Relaxed structures from a DFT study of CH2NCH adsorbed on Ir(111)

They can include metastable forms and reference structures, such as a clean host or a free molecule. Learned potentials proposed many of the starting structures, and made any amorphous part.

A slab (C2H3Ir96N), relaxed in rev-vdW-DF2 with the first 64 atoms held:
102
Lattice="10.9144 0 0 -5.4572 9.4522 0 0 0 27.5" pbc="T T F"
Ir 1.364 0.788 6
Ir 4.093 0.788 6
Ir 6.822 0.788 6
Ir 9.55 0.788 6
Ir 0 3.151 6
Ir 2.729 3.151 6
Ir 5.457 3.151 6
Ir 8.186 3.151 6
Ir -1.364 5.514 6
Ir 1.364 5.514 6
Ir 4.093 5.514 6
Ir 6.822 5.514 6
Ir -2.729 7.877 6
Ir 0 7.877 6
Ir 2.729 7.877 6
Ir 5.457 7.877 6
Ir 0 0 8.228
Ir 2.729 0 8.228
Ir 5.457 0 8.228
Ir 8.186 0 8.228
Ir -1.364 2.363 8.228
Ir 1.364 2.363 8.228
Ir 4.093 2.363 8.228
Ir 6.822 2.363 8.228
Ir -2.729 4.726 8.228
Ir 0 4.726 8.228
Ir 2.729 4.726 8.228
Ir 5.457 4.726 8.228
Ir -4.093 7.089 8.228
Ir -1.364 7.089 8.228
Ir 1.364 7.089 8.228
Ir 4.093 7.089 8.228
Ir 0 1.575 10.456
Ir 2.729 1.575 10.456
Ir 5.457 1.575 10.456
Ir 8.186 1.575 10.456
Ir -1.364 3.938 10.456
Ir 1.364 3.938 10.456
Ir 4.093 3.938 10.456
Ir 6.822 3.938 10.456
Ir -2.729 6.301 10.456
Ir 0 6.301 10.456
Ir 2.729 6.301 10.456
Ir 5.457 6.301 10.456
Ir -4.093 8.665 10.456
Ir -1.364 8.665 10.456
Ir 1.364 8.665 10.456
Ir 4.093 8.665 10.456
Ir 1.364 0.788 12.684
Ir 4.093 0.788 12.684
Ir 6.822 0.788 12.684
Ir 9.55 0.788 12.684
Ir 0 3.151 12.684
Ir 2.729 3.151 12.684
Ir 5.457 3.151 12.684
Ir 8.186 3.151 12.684
Ir -1.364 5.514 12.684
Ir 1.364 5.514 12.684
Ir 4.093 5.514 12.684
Ir 6.822 5.514 12.684
Ir -2.729 7.877 12.684
Ir 0 7.877 12.684
Ir 2.729 7.877 12.684
Ir 5.457 7.877 12.684
Ir -1.359 2.357 14.895
Ir 1.367 2.359 14.899
Ir 4.096 2.364 14.892
Ir 6.826 2.36 14.905
Ir -2.725 4.724 14.898
Ir 0.009 4.725 14.899
Ir 2.741 4.731 14.909
Ir 5.46 4.731 14.903
Ir -1.363 7.081 14.911
Ir 1.379 7.086 14.902
Ir 4.096 7.08 14.898
Ir 6.812 7.08 14.902
Ir -2.733 9.44 14.895
Ir 0.011 9.442 14.899
Ir 2.745 9.438 14.921
Ir 5.45 9.436 14.924
Ir 0.025 1.588 17.081
Ir 2.742 1.559 17.08
Ir 5.465 1.56 17.079
Ir 8.189 1.593 17.079
Ir -1.35 3.934 17.082
Ir 1.369 3.926 17.084
Ir 4.108 3.88 17.068
Ir 6.839 3.925 17.088
Ir -2.728 6.29 17.085
Ir 0.025 6.286 17.082
Ir -4.053 8.662 17.073
Ir -1.353 8.654 17.081
Ir 1.347 8.664 17.075
Ir 4.099 8.713 17.146
Ir 2.737 6.271 17.189
Ir 5.478 6.266 17.189
C 4.111 6.551 18.733
N 4.111 7.94 19.045
H 4.109 5.879 19.606
C 4.118 8.453 20.224
H 9.576 0.085 20.335
H 4.122 7.796 21.1

A slab (C2H3Ir96N), relaxed in rev-vdW-DF2 with the first 64 atoms held:
102
Lattice="10.9144 0 0 -5.4572 9.4522 0 0 0 27.5" pbc="T T F"
Ir 1.364 0.788 6
Ir 4.093 0.788 6
Ir 6.822 0.788 6
Ir 9.55 0.788 6
Ir 0 3.151 6
Ir 2.729 3.151 6
Ir 5.457 3.151 6
Ir 8.186 3.151 6
Ir -1.364 5.514 6
Ir 1.364 5.514 6
Ir 4.093 5.514 6
Ir 6.822 5.514 6
Ir -2.729 7.877 6
Ir 0 7.877 6
Ir 2.729 7.877 6
Ir 5.457 7.877 6
Ir 0 0 8.228
Ir 2.729 0 8.228
Ir 5.457 0 8.228
Ir 8.186 0 8.228
Ir -1.364 2.363 8.228
Ir 1.364 2.363 8.228
Ir 4.093 2.363 8.228
Ir 6.822 2.363 8.228
Ir -2.729 4.726 8.228
Ir 0 4.726 8.228
Ir 2.729 4.726 8.228
Ir 5.457 4.726 8.228
Ir -4.093 7.089 8.228
Ir -1.364 7.089 8.228
Ir 1.364 7.089 8.228
Ir 4.093 7.089 8.228
Ir 0 1.575 10.456
Ir 2.729 1.575 10.456
Ir 5.457 1.575 10.456
Ir 8.186 1.575 10.456
Ir -1.364 3.938 10.456
Ir 1.364 3.938 10.456
Ir 4.093 3.938 10.456
Ir 6.822 3.938 10.456
Ir -2.729 6.301 10.456
Ir 0 6.301 10.456
Ir 2.729 6.301 10.456
Ir 5.457 6.301 10.456
Ir -4.093 8.665 10.456
Ir -1.364 8.665 10.456
Ir 1.364 8.665 10.456
Ir 4.093 8.665 10.456
Ir 1.364 0.788 12.684
Ir 4.093 0.788 12.684
Ir 6.822 0.788 12.684
Ir 9.55 0.788 12.684
Ir 0 3.151 12.684
Ir 2.729 3.151 12.684
Ir 5.457 3.151 12.684
Ir 8.186 3.151 12.684
Ir -1.364 5.514 12.684
Ir 1.364 5.514 12.684
Ir 4.093 5.514 12.684
Ir 6.822 5.514 12.684
Ir -2.729 7.877 12.684
Ir 0 7.877 12.684
Ir 2.729 7.877 12.684
Ir 5.457 7.877 12.684
Ir 2.727 -0.001 14.904
Ir 5.456 0.015 14.908
Ir 1.372 2.361 14.898
Ir 4.11 2.355 14.915
Ir 6.819 2.356 14.91
Ir 9.551 2.358 14.894
Ir -0.003 4.728 14.896
Ir 2.746 4.715 14.915
Ir 5.463 4.724 14.884
Ir 8.175 4.721 14.907
Ir -1.374 7.092 14.895
Ir 1.364 7.092 14.896
Ir 4.103 7.077 14.907
Ir 6.808 7.075 14.916
Ir 2.725 9.447 14.905
Ir 5.457 9.441 14.898
Ir 8.234 1.536 17.078
Ir 0.013 1.567 17.08
Ir 2.707 1.56 17.082
Ir -1.344 3.937 17.075
Ir 1.346 3.933 17.076
Ir 6.912 3.921 17.105
Ir 4.025 3.984 17.127
Ir -2.707 6.311 17.08
Ir -0.008 6.306 17.076
Ir 2.672 6.34 17.067
Ir -4.1 8.647 17.086
Ir -1.366 8.668 17.081
Ir 1.357 8.673 17.084
Ir 4.105 8.656 17.089
Ir 5.457 1.546 17.23
Ir 5.464 6.287 17.248
N 5.709 3.819 18.703
C 4.959 4.98 18.77
C 5.486 2.465 19.183
H 6.367 2.105 19.729
H 4.549 2.36 19.744
H 4.391 5.191 19.686

A slab (C2H3Ir96N), relaxed in rev-vdW-DF2 with the first 64 atoms held:
102
Lattice="10.9144 0 0 -5.4572 9.4522 0 0 0 27.5" pbc="T T F"
Ir 1.364 0.788 6
Ir 4.093 0.788 6
Ir 6.822 0.788 6
Ir 9.55 0.788 6
Ir 0 3.151 6
Ir 2.729 3.151 6
Ir 5.457 3.151 6
Ir 8.186 3.151 6
Ir -1.364 5.514 6
Ir 1.364 5.514 6
Ir 4.093 5.514 6
Ir 6.822 5.514 6
Ir -2.729 7.877 6
Ir 0 7.877 6
Ir 2.729 7.877 6
Ir 5.457 7.877 6
Ir 0 0 8.228
Ir 2.729 0 8.228
Ir 5.457 0 8.228
Ir 8.186 0 8.228
Ir -1.364 2.363 8.228
Ir 1.364 2.363 8.228
Ir 4.093 2.363 8.228
Ir 6.822 2.363 8.228
Ir -2.729 4.726 8.228
Ir 0 4.726 8.228
Ir 2.729 4.726 8.228
Ir 5.457 4.726 8.228
Ir -4.093 7.089 8.228
Ir -1.364 7.089 8.228
Ir 1.364 7.089 8.228
Ir 4.093 7.089 8.228
Ir 0 1.575 10.456
Ir 2.729 1.575 10.456
Ir 5.457 1.575 10.456
Ir 8.186 1.575 10.456
Ir -1.364 3.938 10.456
Ir 1.364 3.938 10.456
Ir 4.093 3.938 10.456
Ir 6.822 3.938 10.456
Ir -2.729 6.301 10.456
Ir 0 6.301 10.456
Ir 2.729 6.301 10.456
Ir 5.457 6.301 10.456
Ir -4.093 8.665 10.456
Ir -1.364 8.665 10.456
Ir 1.364 8.665 10.456
Ir 4.093 8.665 10.456
Ir 1.364 0.788 12.684
Ir 4.093 0.788 12.684
Ir 6.822 0.788 12.684
Ir 9.55 0.788 12.684
Ir 0 3.151 12.684
Ir 2.729 3.151 12.684
Ir 5.457 3.151 12.684
Ir 8.186 3.151 12.684
Ir -1.364 5.514 12.684
Ir 1.364 5.514 12.684
Ir 4.093 5.514 12.684
Ir 6.822 5.514 12.684
Ir -2.729 7.877 12.684
Ir 0 7.877 12.684
Ir 2.729 7.877 12.684
Ir 5.457 7.877 12.684
Ir 2.735 0 14.9
Ir 5.462 0.014 14.919
Ir 8.188 0.01 14.91
Ir 9.539 2.347 14.908
Ir 1.364 2.356 14.907
Ir 4.096 2.377 14.91
Ir 6.826 2.362 14.883
Ir 0 4.711 14.897
Ir 2.74 4.712 14.906
Ir 5.451 4.716 14.912
Ir 8.182 4.708 14.914
Ir -1.363 7.081 14.892
Ir 1.368 7.083 14.895
Ir 4.09 7.086 14.905
Ir 6.819 7.08 14.896
Ir 5.455 9.449 14.894
Ir 2.714 1.543 17.076
Ir 5.478 1.483 17.129
Ir -0.007 1.559 17.09
Ir -1.329 3.93 17.077
Ir 1.378 3.92 17.082
Ir 6.856 3.995 17.099
Ir -2.711 6.295 17.072
Ir 0.007 6.279 17.079
Ir 2.745 6.275 17.082
Ir 5.454 6.34 17.075
Ir -1.365 8.637 17.073
Ir 1.383 8.583 17.069
Ir -4.079 8.654 17.085
Ir 4.106 8.658 17.092
Ir 4.072 3.934 17.237
Ir 8.198 1.565 17.25
N 6.179 3.005 18.705
C 6.814 1.776 18.77
C 4.894 3.492 19.182
H 6.711 1.173 19.681
H 4.333 2.735 19.745
H 5.027 4.435 19.729

A slab (C2H3Ir96N), relaxed in rev-vdW-DF2 with the first 64 atoms held:
102
Lattice="10.9144 0 0 -5.4572 9.4522 0 0 0 27.5" pbc="T T F"
Ir 1.364 0.788 6
Ir 4.093 0.788 6
Ir 6.822 0.788 6
Ir 9.55 0.788 6
Ir 0 3.151 6
Ir 2.729 3.151 6
Ir 5.457 3.151 6
Ir 8.186 3.151 6
Ir -1.364 5.514 6
Ir 1.364 5.514 6
Ir 4.093 5.514 6
Ir 6.822 5.514 6
Ir -2.729 7.877 6
Ir 0 7.877 6
Ir 2.729 7.877 6
Ir 5.457 7.877 6
Ir 0 0 8.228
Ir 2.729 0 8.228
Ir 5.457 0 8.228
Ir 8.186 0 8.228
Ir -1.364 2.363 8.228
Ir 1.364 2.363 8.228
Ir 4.093 2.363 8.228
Ir 6.822 2.363 8.228
Ir -2.729 4.726 8.228
Ir 0 4.726 8.228
Ir 2.729 4.726 8.228
Ir 5.457 4.726 8.228
Ir -4.093 7.089 8.228
Ir -1.364 7.089 8.228
Ir 1.364 7.089 8.228
Ir 4.093 7.089 8.228
Ir 0 1.575 10.456
Ir 2.729 1.575 10.456
Ir 5.457 1.575 10.456
Ir 8.186 1.575 10.456
Ir -1.364 3.938 10.456
Ir 1.364 3.938 10.456
Ir 4.093 3.938 10.456
Ir 6.822 3.938 10.456
Ir -2.729 6.301 10.456
Ir 0 6.301 10.456
Ir 2.729 6.301 10.456
Ir 5.457 6.301 10.456
Ir -4.093 8.665 10.456
Ir -1.364 8.665 10.456
Ir 1.364 8.665 10.456
Ir 4.093 8.665 10.456
Ir 1.364 0.788 12.684
Ir 4.093 0.788 12.684
Ir 6.822 0.788 12.684
Ir 9.55 0.788 12.684
Ir 0 3.151 12.684
Ir 2.729 3.151 12.684
Ir 5.457 3.151 12.684
Ir 8.186 3.151 12.684
Ir -1.364 5.514 12.684
Ir 1.364 5.514 12.684
Ir 4.093 5.514 12.684
Ir 6.822 5.514 12.684
Ir -2.729 7.877 12.684
Ir 0 7.877 12.684
Ir 2.729 7.877 12.684
Ir 5.457 7.877 12.684
Ir -1.356 2.364 14.898
Ir 1.368 2.361 14.904
Ir 4.099 2.354 14.898
Ir 6.825 2.355 14.899
Ir -2.717 4.731 14.899
Ir 0.006 4.732 14.907
Ir 2.729 4.725 14.898
Ir 5.463 4.723 14.896
Ir -4.078 7.089 14.9
Ir -1.348 7.094 14.936
Ir 1.355 7.081 14.914
Ir 4.096 7.086 14.899
Ir -5.448 9.449 14.903
Ir -2.72 9.445 14.905
Ir -0.004 9.439 14.911
Ir 2.726 9.443 14.9
Ir 0.011 1.568 17.081
Ir 2.741 1.577 17.077
Ir 5.472 1.579 17.078
Ir 8.202 1.565 17.082
Ir -1.361 3.921 17.074
Ir 1.385 3.92 17.08
Ir 4.106 3.932 17.08
Ir 6.831 3.925 17.082
Ir -2.745 6.274 17.081
Ir 2.756 6.292 17.077
Ir 5.47 6.291 17.08
Ir -4.091 8.655 17.079
Ir 1.4 8.669 17.073
Ir 4.109 8.658 17.081
Ir 0.022 6.275 17.181
Ir -1.359 8.662 17.199
C -1.194 8.467 19.235
C -0.021 6.365 19.352
H -0.551 5.463 19.694
H 1.024 6.317 19.693
N -0.645 7.515 19.845
H -1.629 9.288 19.822

A slab (C2H3Ir96N), relaxed in rev-vdW-DF2 with the first 64 atoms held:
102
Lattice="10.9144 0 0 -5.4572 9.4522 0 0 0 27.5" pbc="T T F"
Ir 1.364 0.788 6
Ir 4.093 0.788 6
Ir 6.822 0.788 6
Ir 9.55 0.788 6
Ir 0 3.151 6
Ir 2.729 3.151 6
Ir 5.457 3.151 6
Ir 8.186 3.151 6
Ir -1.364 5.514 6
Ir 1.364 5.514 6
Ir 4.093 5.514 6
Ir 6.822 5.514 6
Ir -2.729 7.877 6
Ir 0 7.877 6
Ir 2.729 7.877 6
Ir 5.457 7.877 6
Ir 0 0 8.228
Ir 2.729 0 8.228
Ir 5.457 0 8.228
Ir 8.186 0 8.228
Ir -1.364 2.363 8.228
Ir 1.364 2.363 8.228
Ir 4.093 2.363 8.228
Ir 6.822 2.363 8.228
Ir -2.729 4.726 8.228
Ir 0 4.726 8.228
Ir 2.729 4.726 8.228
Ir 5.457 4.726 8.228
Ir -4.093 7.089 8.228
Ir -1.364 7.089 8.228
Ir 1.364 7.089 8.228
Ir 4.093 7.089 8.228
Ir 0 1.575 10.456
Ir 2.729 1.575 10.456
Ir 5.457 1.575 10.456
Ir 8.186 1.575 10.456
Ir -1.364 3.938 10.456
Ir 1.364 3.938 10.456
Ir 4.093 3.938 10.456
Ir 6.822 3.938 10.456
Ir -2.729 6.301 10.456
Ir 0 6.301 10.456
Ir 2.729 6.301 10.456
Ir 5.457 6.301 10.456
Ir -4.093 8.665 10.456
Ir -1.364 8.665 10.456
Ir 1.364 8.665 10.456
Ir 4.093 8.665 10.456
Ir 1.364 0.788 12.684
Ir 4.093 0.788 12.684
Ir 6.822 0.788 12.684
Ir 9.55 0.788 12.684
Ir 0 3.151 12.684
Ir 2.729 3.151 12.684
Ir 5.457 3.151 12.684
Ir 8.186 3.151 12.684
Ir -1.364 5.514 12.684
Ir 1.364 5.514 12.684
Ir 4.093 5.514 12.684
Ir 6.822 5.514 12.684
Ir -2.729 7.877 12.684
Ir 0 7.877 12.684
Ir 2.729 7.877 12.684
Ir 5.457 7.877 12.684
Ir 1.365 2.355 14.895
Ir 4.091 2.361 14.901
Ir 6.82 2.367 14.893
Ir 9.549 2.361 14.902
Ir -2.731 4.739 14.905
Ir -0.003 4.724 14.894
Ir 2.737 4.726 14.897
Ir 5.463 4.752 14.931
Ir -4.083 7.091 14.921
Ir -1.374 7.082 14.907
Ir 1.363 7.083 14.902
Ir 4.114 7.082 14.909
Ir -5.444 9.437 14.906
Ir -2.727 9.442 14.896
Ir -0.011 9.442 14.896
Ir 2.738 9.437 14.905
Ir -0.003 1.601 17.08
Ir 2.73 1.567 17.082
Ir 5.458 1.56 17.078
Ir 8.185 1.562 17.075
Ir -1.351 3.917 17.079
Ir 1.374 3.927 17.078
Ir 4.086 3.926 17.084
Ir 6.828 3.882 17.063
Ir 0.016 6.291 17.08
Ir 2.71 6.283 17.081
Ir -1.361 8.662 17.074
Ir 1.348 8.657 17.079
Ir 4.043 8.679 17.083
Ir 5.453 6.247 17.24
Ir -2.682 6.259 17.16
Ir -4.094 8.713 17.165
C 5.889 7.87 18.739
C -3.295 6.277 19.205
N 6.229 6.61 19.171
H 5.124 8.384 19.353
H 7.762 5.28 19.64
H -2.704 7.047 19.724
